Relaxed point defects in Mg4SnGe11Se24 (P2)

Each is one defect in a periodic cell, named by the atoms that it adds and removes. Nearby atoms may have rearranged, and its site needn't be the most stable one. Unless it was free, the lattice is the bulk crystal's, which may come from another functional.

Se in place of one Ge atom (Ge21Mg8Se49Sn2, charge -6), loosely relaxed in r2SCAN+rVV10:
80
Lattice="12.972 0 -0.8377 1.7329 11.2684 -6.8819 -1.7329 11.2684 6.8819" pbc="T T T"
Se 13.161 12.319 -6.972
Se 6.278 10.33 -5.975
Se 9.23 12.314 -5.114
Se 9.433 8.178 -4.893
Se 2.295 10.159 -4.169
Se 3.143 13.623 -4.221
Ge 13.734 8.331 -4.095
Ge 11.174 15.99 -4.147
Ge 9.841 10.281 -3.984
Mg 7.426 6.817 -3.875
Ge 4.802 10.676 -3.801
Ge 3.662 15.821 -3.676
Mg 0.911 12.413 -3.551
Se 7.355 12.815 -3.537
Se 12.196 10.365 -3.437
Se 11.91 13.902 -3.332
Se 5.378 8.3 -3.088
Se 5.857 4.72 -2.969
Se 5.858 16.029 -3.039
Se 11.872 17.732 -2.644
Se 11.85 6.445 -2.16
Se 1.954 5.184 -2.028
Se 2.004 16.44 -2.04
Se 8.719 10.132 -1.887
Se 8.444 13.971 -1.785
Se 8.538 3.06 -1.376
Se 5.456 11.677 -1.441
Se 8.021 17.777 -1.304
Se 8.031 6.632 -1.241
Se 2.086 8.868 -0.875
Se 1.978 20.089 -0.853
Ge 6.321 8.768 -0.808
Mg 12.895 10.101 -0.795
Se 1.538 12.185 -0.832
Ge 10.341 17.769 -0.826
Mg 12.843 21.355 -0.652
Ge 10.31 6.818 -0.504
Ge 9.167 12.046 -0.518
Mg 6.409 15.668 -0.467
Ge 6.33 20.001 -0.53
Ge 9.001 0.856 -0.436
Ge 3.957 1.011 -0.3
Mg 6.538 4.376 -0.304
Ge 2.648 17.947 -0.269
Sn 0.094 3.198 -0.169
Ge 2.647 6.686 -0.246
Sn 0.243 14.708 -0.117
Se 11.448 12.288 0.001
Ge 3.764 12.352 -0.036
Se 10.685 15.629 0.083
Se 10.861 19.812 0.184
Se 4.937 6.66 0.332
Se 4.321 3.174 0.405
Se 10.854 8.907 0.402
Se 4.943 17.938 0.374
Se 4.199 14.574 0.536
Se 10.915 5.016 0.932
Se 7.744 11.949 1.359
Se 4.38 10.643 1.531
Se 1.2 6.183 1.569
Se 1.203 17.501 1.602
Se 7.722 8.064 2.019
Se 7.175 15.901 2.123
Se 7.177 4.668 2.25
Ge 9.708 16.271 2.519
Mg 12.052 12.487 2.647
Se 1.241 13.705 2.553
Se 0.648 10.319 2.674
Ge 8.276 10.13 2.856
Mg 5.628 6.855 3.004
Ge 5.694 14.032 3.099
Ge 1.854 15.831 3.223
Ge 2.937 10.278 3.338
Se 10.117 13.997 3.441
Ge -0.871 8.327 3.582
Se 10.566 10.294 3.573
Se 3.413 8.091 3.995
Se 6.767 10.527 4.601
Se 3.647 12.075 4.707
Se -0.123 12.156 6.06

Se in place of one Ge atom (Ge21Mg8Se49Sn2, charge +1, atomic moments summing to 0.7 μB), loosely relaxed in r2SCAN+rVV10:
80
Lattice="12.972 0 -0.8377 1.7329 11.2684 -6.8819 -1.7329 11.2684 6.8819" pbc="T T T"
Se 13.165 12.216 -6.894
Se 9.393 11.799 -5.843
Se 6.189 10.506 -5.43
Se 9.479 8.031 -4.833
Se 2.398 10.308 -4.269
Se 3.001 13.802 -4.339
Ge 10.06 10.199 -4.185
Ge 11.25 15.88 -3.975
Mg 7.349 6.848 -3.851
Se 7.803 13.992 -3.749
Ge 3.478 15.99 -3.682
Ge 4.689 10.201 -3.598
Ge 0.879 8.336 -3.453
Se 12.325 10.301 -3.458
Mg 0.896 12.51 -3.441
Se 11.685 13.693 -3.372
Se 5.84 4.641 -3.055
Se 5.741 16.109 -3.067
Se 5.219 8.044 -2.884
Se 11.751 6.265 -2.424
Se 8.517 10.647 -2.403
Se 11.76 17.587 -2.369
Se 5.33 11.885 -2.01
Se 1.989 16.327 -1.855
Se 2.116 4.951 -1.808
Se 8.604 3.159 -1.398
Se 8.643 14.431 -1.395
Se 7.969 17.876 -1.272
Se 7.992 6.56 -1.226
Se 2.148 8.84 -0.994
Se 2.098 20.127 -0.966
Sn 12.954 3.201 -0.82
Se 1.559 12.204 -0.833
Mg 12.956 21.336 -0.832
Ge 9.177 0.987 -0.737
Ge 9.208 12.185 -0.709
Ge 10.283 6.693 -0.584
Ge 10.244 17.954 -0.551
Mg 6.432 4.309 -0.47
Ge 6.468 8.569 -0.466
Mg 6.392 15.685 -0.505
Ge 6.464 19.838 -0.36
Ge 2.683 6.701 -0.26
Ge 3.839 12.244 -0.183
Ge 2.632 17.983 -0.238
Ge 3.86 0.952 -0.124
Mg 0.014 10.025 -0.003
Se 11.452 12.206 -0.004
Sn 0.052 14.446 0.02
Se 10.836 8.837 0.11
Se 10.825 20.096 0.138
Se 4.976 6.592 0.409
Se 4.921 17.865 0.424
Se 4.358 14.409 0.525
Se 4.501 3.041 0.737
Se 10.925 5.018 1.039
Se 10.826 16.213 1.002
Se 7.662 11.83 1.065
Se 1.132 6.353 1.524
Se 4.457 10.589 1.461
Se 1.152 17.571 1.601
Se 7.735 8.041 2.023
Se 7.106 15.897 2.141
Se 7.152 4.681 2.273
Se 1.277 13.719 2.532
Se 0.653 10.33 2.612
Ge 8.319 10.197 2.724
Ge 9.371 15.841 2.862
Mg 5.534 7.046 3.014
Ge 5.617 13.913 2.989
Ge 1.813 15.885 3.195
Ge 2.943 10.266 3.28
Ge -0.832 8.344 3.449
Se 10.59 10.297 3.43
Mg -0.86 12.505 3.476
Se 9.931 13.682 3.515
Se 3.424 8.113 4.033
Se 6.807 10.601 4.514
Se 3.592 11.917 4.904
Se -0.153 12.249 6.092

Se in place of one Ge atom (Ge21Mg8Se49Sn2, charge -1, atomic moments summing to 0.7 μB), relaxed in r2SCAN+rVV10:
80
Lattice="12.972 0 -0.8377 1.7329 11.2684 -6.8819 -1.7329 11.2684 6.8819" pbc="T T T"
Se 13.184 12.242 -6.901
Se 9.43 11.974 -5.713
Se 6.148 10.486 -5.449
Se 9.46 8.067 -4.877
Se 2.96 13.842 -4.353
Se 2.41 10.33 -4.262
Ge 10.009 10.225 -4.178
Ge 11.171 16.005 -4.054
Mg 7.353 6.866 -3.859
Se 7.386 13.424 -3.817
Ge 3.527 16.015 -3.671
Ge 4.709 10.227 -3.56
Se 12.302 10.329 -3.465
Ge 0.876 8.375 -3.439
Mg 0.867 12.536 -3.441
Se 11.739 13.834 -3.366
Se 5.765 16.038 -3.09
Se 5.865 4.638 -2.973
Se 5.247 8.071 -2.849
Se 11.761 6.308 -2.467
Se 8.571 10.473 -2.283
Se 11.805 17.613 -2.349
Se 5.285 11.981 -2.024
Se 1.977 16.359 -1.885
Se 2.121 5.006 -1.832
Se 8.459 14.229 -1.601
Se 8.637 3.121 -1.392
Se 7.974 17.833 -1.253
Se 8.035 6.573 -1.245
Se 2.147 8.874 -0.986
Se 2.1 20.129 -0.964
Sn 12.952 3.24 -0.807
Se 1.528 12.243 -0.821
Mg 12.966 21.37 -0.832
Ge 9.168 0.944 -0.684
Ge 9.143 12.17 -0.683
Ge 10.324 6.706 -0.593
Ge 10.255 17.996 -0.573
Mg 6.384 15.592 -0.54
Ge 6.439 19.812 -0.472
Ge 6.532 8.543 -0.368
Mg 6.57 4.3 -0.309
Ge 2.718 6.735 -0.27
Ge 2.644 17.982 -0.251
Ge 3.842 0.928 -0.161
Ge 3.816 12.204 -0.163
Mg 0.009 10.106 -0.012
Se 11.416 12.262 -0.028
Sn 0.032 14.513 -0.037
Se 10.876 8.853 0.116
Se 10.832 20.132 0.146
Se 4.999 6.566 0.408
Se 4.933 17.848 0.408
Se 4.336 14.387 0.548
Se 4.513 2.971 0.761
Se 10.993 5.086 1.046
Se 10.836 16.25 0.975
Se 7.622 11.87 1.114
Se 1.161 6.35 1.501
Se 4.429 10.575 1.499
Se 1.205 17.582 1.62
Se 7.788 8.029 2.067
Se 7.104 15.904 2.121
Se 7.199 4.757 2.244
Se 0.66 10.331 2.613
Se 1.292 13.726 2.557
Ge 8.298 10.21 2.718
Ge 9.378 15.869 2.825
Mg 5.619 6.858 3.019
Ge 5.614 13.931 3.007
Ge 1.856 15.881 3.213
Ge 2.943 10.211 3.323
Ge -0.865 8.361 3.433
Se 10.582 10.33 3.423
Mg -0.865 12.519 3.443
Se 9.943 13.717 3.484
Se 3.45 8.028 3.972
Se 6.817 10.578 4.542
Se 3.622 11.877 4.919
Se -0.171 12.26 6.071
